Relaxed structures from a DFT study of tricarbonyl(1,3-cyclohexadiene)ruthenium adsorbed on Mo(110), with half a layer of O in threefold hollows (2×1)

They can include metastable forms and reference structures, such as a clean host or a free molecule. Learned potentials proposed many of the starting structures, and made any amorphous part.

A slab (C9H8Mo64O11Ru), relaxed in rev-vdW-DF2 with the first 32 atoms held:
93
Lattice="10.9054 0 0 -3.6351 10.2817 0 0 0 29.0377" pbc="T T F"
Mo 0.909 1.286 5.007
Mo 3.635 1.286 5.007
Mo 6.361 1.286 5.007
Mo 9.088 1.286 5.007
Mo 0 3.856 5.007
Mo 2.727 3.856 5.007
Mo 5.453 3.856 5.007
Mo 8.179 3.856 5.007
Mo -0.909 6.426 5.007
Mo 1.817 6.426 5.007
Mo 4.544 6.426 5.007
Mo 7.27 6.426 5.007
Mo -1.817 8.997 5.007
Mo 0.909 8.997 5.007
Mo 3.635 8.997 5.007
Mo 6.361 8.997 5.007
Mo 0 0 7.232
Mo 2.727 0 7.232
Mo 5.453 0 7.232
Mo 8.179 0 7.232
Mo -0.909 2.57 7.232
Mo 1.817 2.57 7.232
Mo 4.544 2.57 7.232
Mo 7.27 2.57 7.232
Mo -1.817 5.141 7.232
Mo 0.909 5.141 7.232
Mo 3.635 5.141 7.232
Mo 6.361 5.141 7.232
Mo -2.727 7.711 7.232
Mo 0 7.711 7.232
Mo 2.727 7.711 7.232
Mo 5.453 7.711 7.232
Mo 9.07 1.303 9.427
Mo 8.165 3.886 9.417
Mo 7.246 6.451 9.422
Mo 0.887 8.986 9.442
Mo 6.342 9.014 9.434
Mo 0.904 1.288 9.492
Mo 3.628 1.298 9.456
Mo 6.365 1.336 9.454
Mo -0.008 3.861 9.484
Mo 2.728 3.863 9.459
Mo 5.454 3.875 9.481
Mo -0.92 6.424 9.48
Mo 1.795 6.446 9.464
Mo 4.516 6.452 9.516
Mo -1.821 8.998 9.496
Mo 3.623 9.017 9.514
Mo 5.349 0.036 11.588
Mo 10.784 0.091 11.627
Mo 9.87 2.656 11.636
Mo 8.974 5.237 11.613
Mo 8.067 7.798 11.636
Mo 1.761 2.516 11.673
Mo 7.273 2.544 11.664
Mo 0.896 5.106 11.695
Mo 6.368 5.101 11.674
Mo 3.532 5.222 11.659
Mo -0.009 7.681 11.742
Mo 5.457 7.678 11.698
Mo 4.545 10.239 11.711
Mo 2.623 7.743 11.753
Mo -0.897 10.271 11.757
Mo 4.408 2.646 11.865
O 1.28 0.891 12.849
O 0.383 3.48 12.831
O -0.536 6.002 12.835
O 4.992 6.042 12.844
O 6.821 0.951 12.886
O 6.04 3.525 12.893
O -1.47 8.603 12.851
O 4.122 8.607 12.889
C 1.422 9.213 13.403
C 3.432 3.2 13.544
O 1.29 7.994 13.683
Ru 5.015 0.713 14.138
H 8.844 0.551 14.231
O 3.012 3.58 14.572
C 3.427 0.449 15.042
H 8.943 2.986 15.134
C 8.621 0.796 15.296
H 4.042 9.112 15.317
C 8.188 2.224 15.352
H 6.651 3.66 15.647
O 2.471 0.266 15.671
C 6.922 2.602 15.65
H 9.602 0.685 15.791
C 3.98 10.062 15.871
C 6.182 0.252 15.977
C 5.892 1.638 15.997
H 5.017 2.011 16.535
H 1.901 9.866 16.555
H 4.278 9.821 16.91

A slab (C9H8Mo64O11Ru), relaxed in vdW-DF2 with the first 32 atoms held:
93
Lattice="11.1831 0 0 -3.7277 10.5435 0 0 0 29.7772" pbc="T T F"
Mo 0.932 1.318 5.134
Mo 3.727 1.318 5.134
Mo 6.523 1.318 5.134
Mo 9.319 1.318 5.134
Mo 0 3.954 5.134
Mo 2.796 3.954 5.134
Mo 5.592 3.954 5.134
Mo 8.387 3.954 5.134
Mo -0.932 6.59 5.134
Mo 1.864 6.59 5.134
Mo 4.66 6.59 5.134
Mo 7.456 6.59 5.134
Mo -1.864 9.226 5.134
Mo 0.932 9.226 5.134
Mo 3.727 9.226 5.134
Mo 6.523 9.226 5.134
Mo 0 0 7.417
Mo 2.796 0 7.417
Mo 5.592 0 7.417
Mo 8.387 0 7.417
Mo -0.932 2.636 7.417
Mo 1.864 2.636 7.417
Mo 4.66 2.636 7.417
Mo 7.456 2.636 7.417
Mo -1.864 5.272 7.417
Mo 0.932 5.272 7.417
Mo 3.727 5.272 7.417
Mo 6.523 5.272 7.417
Mo -2.796 7.907 7.417
Mo 0 7.907 7.417
Mo 2.796 7.907 7.417
Mo 5.592 7.907 7.417
Mo 0.926 1.323 9.729
Mo 3.731 1.333 9.694
Mo 9.298 1.338 9.661
Mo 6.521 1.365 9.727
Mo -0.006 3.963 9.724
Mo 2.803 3.957 9.704
Mo 5.597 3.97 9.741
Mo 8.375 3.991 9.656
Mo -0.93 6.596 9.732
Mo 1.849 6.611 9.694
Mo 7.431 6.616 9.664
Mo -1.864 9.232 9.731
Mo 0.922 9.226 9.688
Mo 6.503 9.241 9.67
Mo 4.634 6.615 9.757
Mo 3.71 9.249 9.765
Mo 11.03 0.088 11.918
Mo 10.116 2.726 11.919
Mo 3.602 5.367 11.94
Mo 9.183 5.351 11.918
Mo 8.236 7.978 11.933
Mo 5.426 0.027 11.96
Mo 1.82 2.56 11.964
Mo 7.48 2.61 11.964
Mo 0.946 5.229 11.993
Mo 6.547 5.218 11.987
Mo -0.014 7.844 11.985
Mo 5.619 7.863 12.001
Mo 2.669 7.957 12.042
Mo -0.935 10.501 12.01
Mo 4.686 10.5 11.999
Mo 4.497 2.678 12.217
O 1.309 0.883 13.137
O 0.4 3.555 13.125
O -0.547 6.164 13.119
O 5.103 6.186 13.139
O -1.492 8.805 13.117
O 7.073 0.995 13.214
O 6.195 3.605 13.21
O 4.234 8.831 13.174
C 3.531 3.271 13.939
C 1.598 9.484 13.999
O 1.511 8.316 14.336
H 9.221 0.563 14.646
Ru 5.38 0.78 14.637
O 3.123 3.63 14.974
H 9.524 3.02 15.504
C 3.787 0.575 15.623
C 9.122 0.84 15.706
C 8.753 2.302 15.767
H 4.37 9.461 15.88
H 10.125 0.692 16.12
C 7.514 2.733 16.098
H 7.278 3.79 16.084
O 2.814 0.432 16.239
C 4.384 10.423 16.398
C 6.46 1.806 16.508
C 6.702 0.426 16.567
H 5.592 2.227 17.003
H 2.312 10.349 17.158
H 4.736 10.209 17.417

A slab (Mo64O8), relaxed in rev-vdW-DF2 with the first 32 atoms held:
72
Lattice="10.9054 0 0 -3.6351 10.2817 0 0 0 29.0377" pbc="T T F"
Mo 0.909 1.286 5.007
Mo 3.635 1.286 5.007
Mo 6.361 1.286 5.007
Mo 9.088 1.286 5.007
Mo 0 3.856 5.007
Mo 2.727 3.856 5.007
Mo 5.453 3.856 5.007
Mo 8.179 3.856 5.007
Mo -0.909 6.426 5.007
Mo 1.817 6.426 5.007
Mo 4.544 6.426 5.007
Mo 7.27 6.426 5.007
Mo -1.817 8.997 5.007
Mo 0.909 8.997 5.007
Mo 3.635 8.997 5.007
Mo 6.361 8.997 5.007
Mo 0 0 7.232
Mo 2.727 0 7.232
Mo 5.453 0 7.232
Mo 8.179 0 7.232
Mo -0.909 2.57 7.232
Mo 1.817 2.57 7.232
Mo 4.544 2.57 7.232
Mo 7.27 2.57 7.232
Mo -1.817 5.141 7.232
Mo 0.909 5.141 7.232
Mo 3.635 5.141 7.232
Mo 6.361 5.141 7.232
Mo -2.727 7.711 7.232
Mo 0 7.711 7.232
Mo 2.727 7.711 7.232
Mo 5.453 7.711 7.232
Mo 3.615 1.3 9.441
Mo 9.068 1.301 9.442
Mo 2.706 3.87 9.441
Mo 8.158 3.872 9.441
Mo 1.797 6.441 9.441
Mo 7.25 6.442 9.441
Mo 0.888 9.012 9.442
Mo 6.341 9.012 9.441
Mo 0.901 1.293 9.497
Mo 6.355 1.294 9.496
Mo -0.007 3.864 9.496
Mo 5.446 3.864 9.497
Mo -0.915 6.434 9.497
Mo 4.537 6.434 9.496
Mo -1.825 9.004 9.496
Mo 3.628 9.004 9.497
Mo 5.339 0.087 11.645
Mo 10.794 0.087 11.647
Mo 4.431 2.656 11.647
Mo 9.884 2.659 11.645
Mo 3.522 5.228 11.646
Mo 8.975 5.228 11.646
Mo 2.613 7.798 11.647
Mo 8.066 7.801 11.646
Mo 1.829 2.549 11.709
Mo 7.279 2.549 11.708
Mo 0.92 5.12 11.708
Mo 6.372 5.12 11.708
Mo 0.01 7.689 11.708
Mo 5.463 7.69 11.708
Mo -0.898 10.261 11.708
Mo 4.554 10.26 11.708
O 1.309 0.921 12.834
O 6.76 0.92 12.833
O 0.401 3.491 12.833
O 5.85 3.491 12.834
O -0.509 6.061 12.834
O 4.943 6.062 12.834
O -1.417 8.633 12.834
O 4.034 8.632 12.834
